Relaxed surfaces of PtP7B5O26 (P2)

Miller indices refer to the conventional cell with roughly a = 4.4 Å, b = 23.4 Å, c = 4.3 Å, beta = 90.4°. A slab's termination, or an adsorbate's site, needn't be the most stable one. Unless it was free, the lattice is the bulk crystal's, which may come from another functional.

A (001) slab (15 B, 78 O, 21 P and 3 Pt atoms), relaxed in r2SCAN with the first 45 atoms held:
117
Lattice="4.3803 0 0 0 23.3117 0 0 0 27.2915" pbc="T T F"
O 1.52 9.694 11.441
O 1.519 16.349 11.441
O 1.496 3.062 11.453
O 0.537 6.367 11.513
O 0.536 13.022 11.514
O 0.581 19.647 11.52
O 3.181 1.369 11.813
O 3.243 21.481 11.834
O 3.252 8.005 11.957
O 3.252 14.661 11.957
P 2.114 2.176 12.56
B 4.304 7.148 12.56
P 2.114 8.814 12.56
B 4.304 13.804 12.56
P 2.114 15.47 12.56
P 4.304 20.74 12.56
Pt 4.304 23.271 12.56
O 0.975 8.005 13.163
O 0.975 14.661 13.163
O 1.046 1.369 13.307
O 0.985 21.481 13.285
O 3.69 6.367 13.606
O 3.691 13.022 13.606
O 3.646 19.647 13.6
O 2.731 3.062 13.667
O 2.708 9.694 13.679
O 2.708 16.349 13.679
O 1.044 4.681 14.118
O 1.043 11.333 14.122
O 1.039 17.982 14.116
B 2.095 3.828 14.725
P 4.285 5.488 14.725
B 2.095 10.476 14.725
P 4.285 12.142 14.725
B 2.095 17.13 14.725
P 4.285 18.791 14.725
O 3.145 4.681 15.332
O 3.146 11.333 15.328
O 3.151 17.982 15.334
O 1.458 3.062 15.783
O 0.499 6.367 15.844
O 1.482 9.694 15.772
O 0.498 13.022 15.844
O 1.481 16.349 15.771
O 0.543 19.647 15.851
O 1.558 9.727 7.04
O 1.56 16.387 7.048
O 1.256 2.925 7.191
O 3.411 21.54 7.519
O 2.93 1.139 7.662
O 3.43 8.083 7.669
O 3.44 14.744 7.671
P 0.215 20.644 8.022
P 2.156 8.917 8.076
P 2.166 15.579 8.079
P 1.914 2.171 8.264
Pt 4.246 23.23 8.289
B 4.28 7.436 8.522
B 4.292 14.098 8.516
O 1.201 7.778 8.701
O 1.212 14.433 8.705
O 0.89 21.727 9.005
O 0.954 1.276 9.137
O 2.696 2.995 9.335
O 3.764 6.386 9.259
O 3.774 13.041 9.253
O 3.751 19.687 9.258
O 2.718 9.635 9.356
O 2.729 16.289 9.364
O 1.096 4.688 9.779
O 1.09 11.327 9.78
O 1.109 17.987 9.785
P 4.334 18.795 10.346
B 2.131 3.804 10.372
P 4.346 5.482 10.393
B 2.136 10.459 10.356
P 4.346 12.141 10.387
B 2.149 17.124 10.36
O 3.198 4.665 10.957
O 3.194 11.329 10.956
O 3.218 17.965 10.981
O 3.155 1.34 16.124
O 3.225 21.489 16.219
O 3.203 7.989 16.342
O 3.199 14.655 16.336
P 2.079 2.136 16.846
B 4.273 7.119 16.931
P 2.053 8.807 16.892
B 4.255 13.769 16.927
P 2.038 15.454 16.891
P 4.254 20.679 16.945
Pt 4.281 23.228 16.881
O 0.928 8.005 17.509
O 0.915 14.65 17.507
O 1.033 1.349 17.621
O 0.927 21.502 17.609
O 3.72 6.291 17.944
O 3.671 12.95 17.925
O 3.628 19.595 17.927
O 2.737 3.049 17.954
O 2.627 9.716 18.03
O 2.587 16.37 18.036
O 0.926 4.456 18.533
O 0.805 11.098 18.597
O 0.735 17.728 18.605
B 2.223 4.083 18.704
B 2.108 10.758 18.771
B 2.044 17.397 18.774
P 4.329 5.553 19.192
P 4.231 12.238 19.212
P 4.181 18.863 19.259
O 3.075 4.686 19.597
O 2.955 11.411 19.623
O 2.879 18.07 19.622
O 0.541 6.352 20.242
O 0.445 13.066 20.236
O 0.4 19.68 20.278

A (001) slab (15 B, 78 O, 21 P and 3 Pt atoms), relaxed in r2SCAN with the first 82 atoms held:
117
Lattice="4.3803 0 0 0 23.3117 0 0 0 31.6038" pbc="T T F"
O 1.496 3.062 11.441
O 1.52 9.694 11.429
O 1.519 16.349 11.429
O 0.537 6.367 11.502
O 0.581 19.647 11.508
O 3.181 1.369 11.801
O 3.243 21.481 11.823
O 3.252 8.005 11.945
O 3.252 14.661 11.945
P 2.114 2.176 12.548
B 4.304 7.148 12.548
P 2.114 8.814 12.548
B 4.304 13.804 12.548
P 2.114 15.47 12.548
P 4.304 20.74 12.548
Pt 4.304 23.271 12.548
O 0.975 8.005 13.151
O 0.975 14.661 13.151
O 1.046 1.369 13.295
O 0.985 21.481 13.273
O 3.69 6.367 13.595
O 3.691 13.022 13.594
O 3.646 19.647 13.588
O 2.731 3.062 13.655
O 2.708 9.694 13.667
O 2.708 16.349 13.667
O 1.044 4.681 14.106
O 1.043 11.333 14.11
O 1.039 17.982 14.104
B 2.095 3.828 14.713
P 4.285 5.488 14.713
B 2.095 10.476 14.713
P 4.285 12.142 14.713
B 2.095 17.13 14.713
P 4.285 18.791 14.713
O 3.145 4.681 15.32
O 3.146 11.333 15.317
O 3.151 17.982 15.322
O 1.458 3.062 15.771
O 0.499 6.367 15.832
O 1.482 9.694 15.76
O 0.498 13.022 15.832
O 1.481 16.349 15.76
O 0.543 19.647 15.839
O 3.143 1.369 16.132
O 3.205 21.481 16.153
O 3.214 8.005 16.275
O 3.214 14.661 16.275
P 2.076 2.176 16.879
B 4.266 7.148 16.879
P 2.076 8.814 16.879
B 4.266 13.804 16.879
P 2.076 15.47 16.879
P 4.266 20.74 16.879
Pt 4.266 23.271 16.879
O 0.937 8.005 17.482
O 0.937 14.661 17.482
O 1.008 1.369 17.626
O 0.947 21.481 17.604
O 3.652 6.367 17.925
O 3.653 13.022 17.925
O 3.608 19.647 17.919
O 2.693 3.062 17.986
O 2.669 9.694 17.998
O 2.67 16.349 17.998
O 1.006 4.681 18.437
O 1.005 11.333 18.441
O 1 17.982 18.435
B 2.056 3.828 19.044
P 4.247 5.488 19.044
B 2.056 10.476 19.044
P 4.247 12.142 19.044
B 2.056 17.13 19.044
P 4.247 18.791 19.044
O 3.108 11.333 19.647
O 3.107 4.681 19.651
O 3.113 17.982 19.653
O 1.443 9.694 20.09
O 1.443 16.349 20.09
O 0.461 6.367 20.163
O 0.46 13.022 20.163
O 0.505 19.647 20.17
O 3.557 21.976 6.601
P 0.341 21.044 6.99
O 1.13 3.22 7.194
O 2.893 1.483 7.335
Pt 4.227 0.222 7.811
P 1.881 2.389 8.146
O 1.048 21.906 8.066
O 0.926 1.337 8.894
O 3.71 6.403 9.233
O 3.678 19.639 9.2
O 2.667 3.023 9.304
O 1.079 4.704 9.793
O 1.2 18.044 9.859
P 4.296 5.568 10.316
P 4.32 18.902 10.261
B 2.122 3.889 10.374
B 2.058 17.433 10.723
O 3.35 17.788 10.945
O 3.206 4.653 10.968
O 3.119 14.6 20.624
O 3.046 7.838 20.721
B 4.335 7.426 20.875
B 4.228 13.935 21.218
P 2.016 8.911 21.252
P 2.068 15.585 21.305
O 0.81 8.058 21.752
O 0.894 14.677 21.802
O 3.693 12.968 22.281
O 2.656 9.661 22.386
O 2.66 16.376 22.384
O 0.894 11.127 22.881
B 2.169 10.859 23.136
P 4.296 12.335 23.526
O 3.074 11.371 23.968
O 0.57 12.993 24.626

A (171) slab (25 B, 130 O, 35 P and 5 Pt atoms), relaxed in r2SCAN with the first 78 atoms held:
195
Lattice="6.187 0 0 2.8498 31.6873 0 0 0 25.6766" pbc="T T F"
O 0.398 0.945 11.625
O 6.551 5.47 11.624
O 6.516 9.995 11.622
O 6.48 14.51 11.621
O 3.28 28.109 11.631
O 4.333 3.194 11.677
O 4.298 7.719 11.675
O 4.264 12.243 11.673
O 4.256 16.722 11.678
O 7.278 25.843 11.702
O 7.218 30.356 11.679
O 6.367 19.103 11.8
O 3.268 23.494 11.754
O 1.993 2.763 12.145
O 1.958 7.288 12.143
O 1.923 11.812 12.141
O 2.766 14.024 12.149
O 1.861 16.34 12.093
Pt 6.117 21.274 12.084
O 5.839 23.205 12.068
O 4.877 29.926 12.147
O 2.869 0.449 12.164
O 2.834 4.974 12.162
O 2.8 9.499 12.161
O 2.809 18.734 12.2
O 4.887 25.423 12.158
O 5.757 27.616 12.167
P 1.634 1.293 12.443
B 3.163 3.553 12.44
P 1.599 5.818 12.441
B 3.128 8.078 12.439
P 1.564 10.343 12.439
B 3.093 12.602 12.436
P 1.529 14.863 12.433
B 6.083 26.196 12.449
P 4.518 28.456 12.445
B 6.048 30.716 12.442
P 4.553 23.942 12.458
P 3.059 17.335 12.626
O 1.275 1.117 13.932
O 3.492 3.394 13.879
O 1.24 5.642 13.931
O 3.457 7.918 13.878
O 1.205 10.166 13.929
O 3.421 12.434 13.877
O 7.385 14.645 13.933
O 6.408 26.032 13.886
O 4.16 28.279 13.935
O 6.376 30.556 13.881
O 6.396 21.417 14.01
O 4.219 23.766 13.957
O 3.309 17.026 14.055
O 4.989 14.263 14.349
Pt 3.059 19.197 14.34
O 2.78 21.128 14.324
O 5.121 0.686 14.4
O 5.963 2.897 14.418
O 5.086 5.211 14.399
O 5.928 7.422 14.416
O 5.051 9.736 14.396
O 5.894 11.948 14.405
O 8.016 23.346 14.413
O 2.698 25.539 14.423
O 8.005 27.849 14.402
O 8.847 30.06 14.42
O 5.937 16.657 14.456
B 6.291 1.477 14.696
P 4.727 3.741 14.697
B 6.257 6.002 14.694
P 4.692 8.266 14.695
B 6.222 10.525 14.692
P 4.658 12.786 14.689
P 7.681 21.866 14.713
B 3.024 24.119 14.704
P 7.647 26.379 14.701
B 2.989 28.639 14.698
P 7.612 30.903 14.698
P 6.187 15.258 14.881
O 0.316 0.523 7.052
O 6.512 5.036 7.061
O 6.487 9.567 7.06
O 6.446 14.083 7.066
O 6.348 18.471 7.113
O 5.107 26.866 7.29
O 2.794 27.766 7.31
O 7.908 20.45 7.548
O 2.092 2.244 7.589
O 2.039 6.821 7.593
O 1.993 11.369 7.592
O 1.94 15.906 7.581
Pt 7.069 27.022 7.569
O 4.799 29.349 7.642
O 2.772 4.488 7.771
O 2.758 9.048 7.778
O 2.725 13.591 7.785
O 2.65 18.144 7.803
P 7.486 18.998 7.84
O 5.58 31.563 7.762
P 1.462 0.817 7.888
P 1.463 5.37 7.893
P 1.434 9.908 7.891
P 1.396 14.445 7.882
O 2.44 22.902 7.925
P 4.176 27.892 7.916
P 3.008 21.442 8.091
B 2.822 3.192 8.211
B 2.796 7.747 8.21
B 2.757 12.286 8.207
B 2.68 16.843 8.199
B 5.605 30.278 8.238
O 6.569 25.885 9.154
O 3.578 2.882 9.322
O 3.557 7.416 9.312
O 3.52 11.948 9.308
O 3.44 16.471 9.316
O 6.456 29.998 9.302
O 1.243 0.756 9.439
O 1.241 5.304 9.446
O 1.212 9.839 9.445
O 7.359 14.382 9.444
O 7.287 18.878 9.456
O 4.107 27.846 9.456
O 2.932 21.332 9.664
Pt 2.862 23.327 9.844
O 5.059 0.317 9.883
O 5.965 2.531 9.924
O 5.064 4.838 9.878
O 5.941 7.064 9.926
O 5.035 9.367 9.878
O 5.908 11.594 9.925
O 4.994 13.894 9.881
O 5.851 16.122 9.912
O 4.875 18.425 9.857
O 2.756 25.322 9.903
O 2.701 29.743 9.932
O 5.744 20.829 10.037
O 7.947 27.611 10.046
B 6.27 1.111 10.204
P 4.744 3.385 10.215
B 6.26 5.644 10.202
P 4.717 7.912 10.216
B 6.229 10.166 10.202
P 4.681 12.431 10.212
B 6.183 14.69 10.182
P 4.617 16.95 10.182
P 7.679 26.096 10.224
B 2.977 28.306 10.249
P 7.618 30.538 10.207
P 6.115 19.417 10.358
O 0.404 1.314 16.101
O 6.557 5.839 16.098
O 4.203 8.057 16.146
O 6.519 10.349 16.085
O 3.32 23.964 16.121
O 3.287 28.481 16.107
O 4.243 3.527 16.15
O 4.352 12.585 16.165
O 2.77 14.505 16.213
O 7.234 21.677 16.203
O 7.162 26.171 16.16
O 7.128 30.691 16.153
O 3.355 19.293 16.264
O 6.37 15.187 16.353
O 1.913 12.169 16.53
Pt 6.026 17.275 16.458
B 5.937 22.122 16.529
O 2.815 0.785 16.58
B 2.965 3.962 16.565
O 2.78 5.309 16.577
B 2.924 8.502 16.566
O 2.742 9.843 16.573
O 5.756 23.464 16.591
B 5.889 26.609 16.569
O 5.702 27.957 16.584
B 5.851 31.124 16.567
O 4.883 21.276 16.676
O 1.97 3.096 16.816
O 1.933 7.625 16.815
O 4.883 25.757 16.837
O 4.852 30.264 16.823
P 3.01 13.278 16.999
P 1.533 1.591 17.129
P 1.499 6.122 17.126
P 1.478 10.728 17.072
O 5.746 18.996 17.085
P 4.456 24.249 17.129
P 4.417 28.756 17.13
P 4.413 19.873 17.231
O 3.32 13.202 18.422
O 1.204 1.341 18.51
O 1.17 5.864 18.506
O 1.174 10.583 18.474
O 4.143 23.979 18.515
O 4.091 28.507 18.513
O 3.986 19.903 18.625

A (17-1) slab (25 B, 130 O, 35 P and 5 Pt atoms), relaxed in r2SCAN with the first 77 atoms held:
195
Lattice="6.1326 0 0 -2.8205 31.8165 0 0 0 25.6331" pbc="T T F"
B 0 5.237 10.85
B 0.035 9.781 10.848
P 1.586 12.054 10.849
B 0.07 14.324 10.846
P 1.621 16.598 10.847
B 0.105 18.867 10.844
P 1.656 21.136 10.841
B -0.035 0.699 10.856
P 1.516 2.968 10.853
P 1.551 7.511 10.85
P -1.34 30.253 10.865
P 0.14 23.617 11.034
O 1.137 1.537 11.208
O 0.305 3.866 11.178
O 1.171 6.08 11.202
O 0.34 8.409 11.176
O 1.206 10.624 11.2
O 0.375 12.953 11.174
O 1.241 15.167 11.198
O 0.41 17.495 11.172
O 1.283 19.705 11.193
O 0.409 21.999 11.17
O -2.559 31.139 11.213
O -1.568 28.789 11.256
O 1.404 24.32 11.366
O 1.919 28.43 11.643
O 4.925 1.112 11.666
O 2.727 3.359 11.724
O 4.962 5.651 11.664
O 2.761 7.901 11.722
O 4.997 10.194 11.662
O 2.796 12.445 11.721
O -1.1 14.738 11.661
O 2.832 16.988 11.718
O -1.073 19.277 11.654
O 2.903 21.528 11.677
O -1.123 24 11.711
O -0.121 30.665 11.723
Pt 0.14 25.471 12.757
P 4.547 0.863 13.119
B 3.031 3.132 13.116
P 4.582 5.406 13.117
B 3.066 7.676 13.114
P 4.617 9.949 13.115
B 3.101 12.219 13.113
P 4.652 14.492 13.113
B 3.137 16.761 13.11
P -1.445 19.031 13.107
P 1.691 28.148 13.132
B 0.176 30.411 13.123
P 3.172 21.512 13.3
O 3.336 1.76 13.445
O 3.371 6.304 13.442
O 3.406 10.847 13.441
O 3.441 15.39 13.439
O 3.44 19.894 13.436
O 4.202 3.975 13.468
O 4.237 8.518 13.466
O 4.272 13.062 13.465
O 4.314 17.6 13.459
O 1.463 26.684 13.523
O 0.472 29.034 13.48
O 1.348 31.248 13.475
O -1.697 22.215 13.632
O 1.861 3.546 13.93
O 1.896 8.089 13.929
O 1.931 12.632 13.927
O 1.959 17.172 13.92
O -0.198 19.423 13.943
O -1.182 26.325 13.909
O -0.997 30.824 13.932
O 5.758 1.254 13.99
O -0.34 5.796 13.989
O -0.305 10.34 13.987
O -0.269 14.883 13.985
O 1.908 21.894 13.978
O 2.91 28.56 13.989
O 5.073 5.301 7.041
O 5.122 9.906 7.035
O -0.965 14.483 7.032
O -0.897 19.06 7.029
O -0.859 23.667 7.047
O 4.882 0.261 7.157
P 3.273 25.959 8.328
P 4.736 5.082 8.427
P 4.775 9.664 8.414
P 4.814 14.234 8.407
P -1.28 18.82 8.397
P -1.299 23.486 8.408
P 4.693 0.375 8.591
O 4.309 8.182 8.743
O 4.335 12.758 8.731
O 4.353 17.349 8.718
O -1.773 21.98 8.738
O 4.292 3.599 8.778
O 3.47 5.956 8.933
O 3.509 10.53 8.93
O 3.553 15.108 8.925
O 3.609 19.712 8.909
O 3.453 1.363 8.961
B 3.299 2.7 9.008
B 3.313 7.297 8.982
B 3.344 11.868 8.975
B 3.378 16.444 8.965
B 3.419 21.054 8.952
O 3.679 24.394 8.953
O -1.741 26.901 8.966
O 2.061 26.363 9.267
Pt 0.758 29.246 9.252
O 2.023 3.177 9.407
O 2.043 7.751 9.404
O 2.073 12.311 9.403
O 2.103 16.873 9.406
O 2.117 21.421 9.408
O -0.946 30.331 9.368
O 5.858 0.962 9.457
O -0.281 5.424 9.452
O -0.245 9.973 9.451
O -0.207 14.529 9.451
O -0.173 19.087 9.46
O -0.09 23.638 9.452
O 1.676 30.895 9.454
Pt 3.153 27.755 10.265
Pt 3.136 23.364 15.022
B 6.038 1.055 15.408
P 1.452 3.312 15.388
B -0.059 5.591 15.41
P 1.487 7.851 15.388
B -0.027 10.131 15.412
P 1.51 12.397 15.389
B -0.025 14.67 15.425
P 1.664 16.877 15.414
P -1.455 26.072 15.391
B 3.187 28.354 15.411
P -1.403 30.598 15.388
P 0.04 19.299 15.568
O 1.121 1.868 15.717
O 0.24 4.186 15.687
O 1.156 6.406 15.713
O 0.276 8.726 15.684
O 1.184 10.95 15.71
O 0.287 13.264 15.672
O 1.214 15.474 15.714
O 0.353 17.779 15.69
O 3.47 26.938 15.745
O -1.728 29.151 15.725
O -2.617 31.466 15.693
O -1.668 24.602 15.776
O 1.228 20.15 15.982
O 1.665 24.006 16.076
O 4.887 1.431 16.171
O 4.921 5.964 16.169
O 4.949 10.495 16.164
O -1.166 15.063 16.176
O 2.855 17.339 16.202
O -1.178 19.871 16.219
O 2.036 28.745 16.17
O 2.615 3.816 16.287
O 2.651 8.349 16.285
O 2.664 12.901 16.289
O -0.256 26.59 16.254
O -0.241 31.104 16.289
Pt 0.053 21.294 17.176
B 3.353 3.47 17.4
B 3.388 8 17.401
B 3.425 12.535 17.389
B 0.47 26.267 17.376
B 0.496 30.766 17.401
P 4.675 1.31 17.725
P 4.707 5.837 17.724
P 4.73 10.373 17.722
P 4.794 14.903 17.747
P 1.627 23.97 17.658
P 1.826 28.619 17.721
O 3.405 11.246 17.837
O 3.355 2.189 17.86
O 3.388 6.718 17.856
O 0.45 24.995 17.89
O 0.502 29.482 17.866
O 4.14 4.392 18.002
O 4.171 8.924 18.002
O 4.251 13.427 17.961
O 3.452 15.707 18.028
P 3.241 17.31 17.976
O -1.593 17.983 18.032
O 1.264 27.165 17.99
O 1.284 31.682 18.007
O 0.941 22.638 18.145
O 2.907 24.214 18.322
O -0.287 6.181 18.549
O -0.265 10.72 18.546
O -0.153 15.175 18.528
O 5.812 1.651 18.554
O 1.974 17.709 18.578
O 2.962 28.946 18.557

A (17-1) slab (25 B, 130 O, 35 P and 5 Pt atoms), relaxed in r2SCAN with the first 77 atoms held:
195
Lattice="6.1326 0 0 -2.8205 31.8165 0 0 0 25.6331" pbc="T T F"
B 0 5.237 10.85
B 0.035 9.781 10.848
P 1.586 12.054 10.849
B 0.07 14.324 10.846
P 1.621 16.598 10.847
B 0.105 18.867 10.844
P 1.656 21.136 10.841
B -0.035 0.699 10.856
P 1.516 2.968 10.853
P 1.551 7.511 10.85
P -1.34 30.253 10.865
P 0.14 23.617 11.034
O 1.137 1.537 11.208
O 0.305 3.866 11.178
O 1.171 6.08 11.202
O 0.34 8.409 11.176
O 1.206 10.624 11.2
O 0.375 12.953 11.174
O 1.241 15.167 11.198
O 0.41 17.495 11.172
O 1.283 19.705 11.193
O 0.409 21.999 11.17
O -2.559 31.139 11.213
O -1.568 28.789 11.256
O 1.404 24.32 11.366
O 1.919 28.43 11.643
O 4.925 1.112 11.666
O 2.727 3.359 11.724
O 4.962 5.651 11.664
O 2.761 7.901 11.722
O 4.997 10.194 11.662
O 2.796 12.445 11.721
O -1.1 14.738 11.661
O 2.832 16.988 11.718
O -1.073 19.277 11.654
O 2.903 21.528 11.677
O -1.123 24 11.711
O -0.121 30.665 11.723
Pt 0.14 25.471 12.757
P 4.547 0.863 13.119
B 3.031 3.132 13.116
P 4.582 5.406 13.117
B 3.066 7.676 13.114
P 4.617 9.949 13.115
B 3.101 12.219 13.113
P 4.652 14.492 13.113
B 3.137 16.761 13.11
P -1.445 19.031 13.107
P 1.691 28.148 13.132
B 0.176 30.411 13.123
P 3.172 21.512 13.3
O 3.336 1.76 13.445
O 3.371 6.304 13.442
O 3.406 10.847 13.441
O 3.441 15.39 13.439
O 3.44 19.894 13.436
O 4.202 3.975 13.468
O 4.237 8.518 13.466
O 4.272 13.062 13.465
O 4.314 17.6 13.459
O 1.463 26.684 13.523
O 0.472 29.034 13.48
O 1.348 31.248 13.475
O -1.697 22.215 13.632
O 1.861 3.546 13.93
O 1.896 8.089 13.929
O 1.931 12.632 13.927
O 1.959 17.172 13.92
O -0.198 19.423 13.943
O -1.182 26.325 13.909
O -0.997 30.824 13.932
O 5.758 1.254 13.99
O -0.34 5.796 13.989
O -0.305 10.34 13.987
O -0.269 14.883 13.985
O 1.908 21.894 13.978
O 2.91 28.56 13.989
O 5.073 5.299 7.04
O 5.122 9.902 7.034
O -0.964 14.485 7.031
O -0.897 19.059 7.029
O -0.855 23.671 7.047
O 4.906 0.339 7.134
P 3.275 25.969 8.316
P 4.735 5.081 8.426
P 4.775 9.663 8.414
P 4.814 14.235 8.406
P -1.28 18.822 8.397
P -1.299 23.493 8.407
P 4.706 0.398 8.57
O 4.309 8.182 8.745
O 4.334 12.759 8.728
O 4.352 17.351 8.72
O -1.777 21.986 8.733
O 4.291 3.598 8.777
O 3.469 5.955 8.932
O 3.51 10.53 8.929
O 3.553 15.109 8.924
O 3.611 19.715 8.909
O 3.455 1.36 8.963
B 3.299 2.699 9.008
B 3.313 7.296 8.982
B 3.344 11.869 8.974
B 3.378 16.446 8.965
B 3.419 21.058 8.951
O 3.683 24.404 8.951
O -1.741 26.913 8.953
Pt 0.745 29.252 9.22
O 2.062 26.373 9.255
O 2.023 3.175 9.407
O 2.043 7.749 9.404
O 2.073 12.31 9.403
O 2.102 16.872 9.406
O 2.116 21.421 9.408
O -0.949 30.34 9.368
O 1.707 30.878 9.373
O 5.862 0.966 9.457
O -0.282 5.422 9.452
O -0.244 9.973 9.451
O -0.208 14.528 9.451
O -0.172 19.087 9.46
O -0.09 23.637 9.453
Pt 3.152 27.759 10.261
Pt 3.137 23.363 15.022
B -0.094 1.055 15.408
P 1.452 3.313 15.388
B -0.059 5.592 15.41
P 1.487 7.852 15.389
B -0.027 10.132 15.412
P 1.509 12.398 15.389
B -0.025 14.67 15.425
P 1.662 16.878 15.413
P -1.455 26.072 15.391
B 3.187 28.354 15.41
P -1.403 30.597 15.388
P 0.038 19.302 15.568
O 1.122 1.868 15.717
O 0.24 4.186 15.687
O 1.157 6.406 15.713
O 0.276 8.726 15.684
O 1.184 10.951 15.71
O 0.286 13.265 15.672
O 1.212 15.476 15.716
O 0.353 17.781 15.691
O 3.47 26.938 15.744
O -1.728 29.151 15.725
O -2.616 31.466 15.693
O -1.668 24.602 15.777
O 1.225 20.152 15.984
O 1.666 24.009 16.077
O 4.887 1.432 16.171
O 4.921 5.964 16.169
O 4.949 10.496 16.164
O -1.168 15.063 16.175
O 2.856 17.339 16.201
O -1.182 19.87 16.218
O 2.037 28.746 16.17
O 2.615 3.817 16.287
O 2.651 8.35 16.285
O 2.664 12.903 16.29
O -0.256 26.591 16.254
O -0.241 31.106 16.289
Pt 0.049 21.297 17.176
B 3.354 3.471 17.4
B 3.388 8.002 17.401
B 3.425 12.536 17.39
B 0.469 26.267 17.376
B 0.496 30.767 17.401
P 4.674 1.311 17.725
P 4.707 5.838 17.724
P 4.73 10.374 17.722
P 4.792 14.905 17.745
P 1.628 23.971 17.658
P 1.825 28.62 17.72
O 3.405 11.247 17.836
O 3.355 2.189 17.859
O 3.388 6.719 17.856
O 0.45 24.996 17.89
O 0.501 29.483 17.865
O 4.14 4.393 18.002
O 4.171 8.925 18.001
O 4.25 13.429 17.962
O 3.45 15.708 18.026
P 3.229 17.31 17.971
O 4.521 17.993 18.042
O 1.264 27.166 17.99
O 1.284 31.682 18.006
O 0.945 22.638 18.144
O 2.907 24.218 18.324
O -0.287 6.183 18.549
O -0.265 10.721 18.546
O -0.155 15.179 18.526
O 5.812 1.653 18.554
O 1.955 17.698 18.569
O 2.961 28.949 18.558
